Relaxed structures from a DFT study of an interstitial O2 molecule in amorphous In-Ga-Zn oxide (In:Ga:Zn = 2:1:3)

They can include metastable forms and reference structures, such as a clean host or a free molecule. Learned potentials proposed many of the starting structures, and made any amorphous part.

A periodic cell (Ga12In24O92Zn36, charge -2), relaxed in HSE06:
164
Lattice="12.6884 0 0 0 12.6884 0 0 0 12.6884" pbc="T T T"
O 4.378 5.538 0.033
Ga 6.193 5.945 0.101
O 1.482 1.886 0.194
Zn 8.89 10.164 0.186
Ga 1.198 3.684 0.446
In 6.124 2.339 0.518
O 12.067 3.868 0.564
O 12.492 12.25 0.633
O 6.969 0.262 0.698
O 2.182 9.466 0.702
O 9.847 11.734 0.75
O 4.157 12.024 0.725
O 5.634 7.824 0.929
O 12.062 9.657 0.909
Zn 8.367 4.143 0.955
Zn 11.077 5.442 1.07
O 8.851 8.356 1.062
In 0.594 8.026 1.348
Zn 3.876 8.426 1.345
In 8.882 0.936 1.444
Ga 3.44 5.522 1.601
O 10.911 1.508 1.721
O 4.436 2.472 1.657
O 7.197 5.797 1.68
In 5.964 11.274 1.653
Ga 11.354 11.196 1.757
In 0.542 0.929 1.938
O 2.179 4.256 1.915
Zn 2.884 10.954 1.877
O 2.553 7.109 1.998
Zn 7.142 8.459 2.035
Zn 3.891 0.743 2.114
O 7.476 2.589 2.098
O 11.681 6.874 2.147
O 9.782 4.407 2.23
Zn 10.259 8.284 2.366
O 4.4 9.872 2.546
O 7.381 10.265 2.767
O 2.273 12.608 2.805
In 11.063 3.056 3.066
O 4.614 5.271 3.062
O 10.529 10.082 3.131
O 0.349 2.494 3.308
Ga 6.315 5.954 3.267
O 12.267 12.018 3.315
O 5.402 12.657 3.277
Zn 4.328 3.339 3.373
O 8.471 0.401 3.477
Zn 6.737 1.425 3.465
O 0.552 8.353 3.608
Zn 1.434 4.06 3.705
Zn 9.238 5.373 3.76
O 6.534 7.725 3.907
Zn 2.205 7.274 4.027
In 8.832 11.063 3.994
O 9.737 7.278 4.063
Zn 4.953 8.897 4.171
In 12.542 10.163 4.332
In 11.857 6.761 4.407
O 10.991 4.748 4.534
O 1.088 5.755 4.515
O 5.63 2.571 4.626
O 7.496 5.357 4.565
Zn 11.629 0.464 4.814
O 2.726 2.983 4.802
Zn 2.14 12.43 4.793
O 10.618 2.153 4.986
O 1.726 10.595 5.136
O 3.659 7.681 5.206
In 5.312 12.088 5.296
Zn 8.898 1.076 5.407
In 8.181 7.728 5.376
O 10.11 12.086 5.456
Zn 6.863 3.861 5.56
O 4.759 10.17 5.553
O 8.324 9.796 5.67
O 0.637 0.664 5.846
O 11.46 9.346 5.889
O 3.633 0.407 5.961
Ga 1.421 2.324 6.041
Ga 11.132 3.645 6.008
O 7.196 12.637 5.99
In 4.28 2.608 6.26
O 8.041 2.599 6.364
O 0.222 3.604 6.478
O 5.206 4.567 6.52
Zn 0.888 5.584 6.534
O 11.939 6.623 6.527
In 2.965 9.655 6.521
Zn 10.145 10.511 6.629
In 4.184 6.474 6.86
Zn 7.51 10.964 7.06
O 8.597 6.957 7.213
O 1.429 8.266 7.252
O 2.525 5.372 7.425
Ga 12.43 8.962 7.41
O 2.591 2.266 7.509
Zn 6.896 1.255 7.582
O 10.434 4.194 7.599
Zn 12.489 12.643 7.62
O 5.703 11.232 7.771
O 3.902 8.359 8.034
O 0.008 10.736 7.95
O 11.03 1.095 8.095
O 5.392 2.455 8.08
Zn 8.737 3.34 8.059
In 10.562 6.42 8.094
O 9.133 11.067 8.147
O 5.407 12.605 8.105
In 3.208 0.265 8.238
O 5.58 6.278 8.426
O 2.943 10.867 8.376
Ga 5.623 4.39 8.456
Zn 2.331 3.901 8.707
O 11.353 8.306 8.741
Ga 2.286 7.921 8.884
O 1.161 0.156 9.037
Zn 9.523 0.179 8.957
O 8.183 1.569 9.005
In 7.397 6.963 9.038
O 7.353 4.314 9.134
In 11.618 2.749 9.211
In 5.008 9.86 9.241
O 7.053 9.06 9.331
Ga 1.161 10.97 9.468
O 0.885 3.085 9.719
O 4.152 4.1 9.709
O 11.968 5.543 9.76
O 9.286 6.59 9.838
Zn 8.706 10.066 9.774
Zn 4.794 2.238 10.014
O 2.208 6.489 9.978
O 1.348 9.098 9.997
O 9.923 3.4 10.148
O 3.329 1.062 10.312
O 5.323 11.465 10.582
In 7.949 2.931 10.723
Zn 10.355 5.131 10.733
In 11.775 8.851 10.699
O 8.971 11.946 10.714
In 1.23 1.314 10.836
O 12.148 10.881 10.781
Ga 0.642 6.014 10.875
O 4.326 8.763 10.903
Zn 3.467 5.354 11.021
O 11.751 1.296 11.064
O 6.231 1.674 11.19
O 9.709 9.166 11.226
O 2.081 11.367 11.21
O 6.919 7.002 11.405
In 7.006 12.267 11.374
Zn 2.695 9.454 11.461
Zn 3.829 12.227 11.501
Zn 10.903 12.233 11.578
Zn 5.998 8.778 11.844
O 1.709 4.923 11.916
In 8.916 7.348 11.881
O 12.652 7.385 11.969
O 6.852 4.154 12.277
Zn 0.64 10.805 12.443
O 9.007 2.331 12.503
Zn 10.979 2.397 12.493
O 9.673 5.554 12.462
O 6.964 10.328 12.547
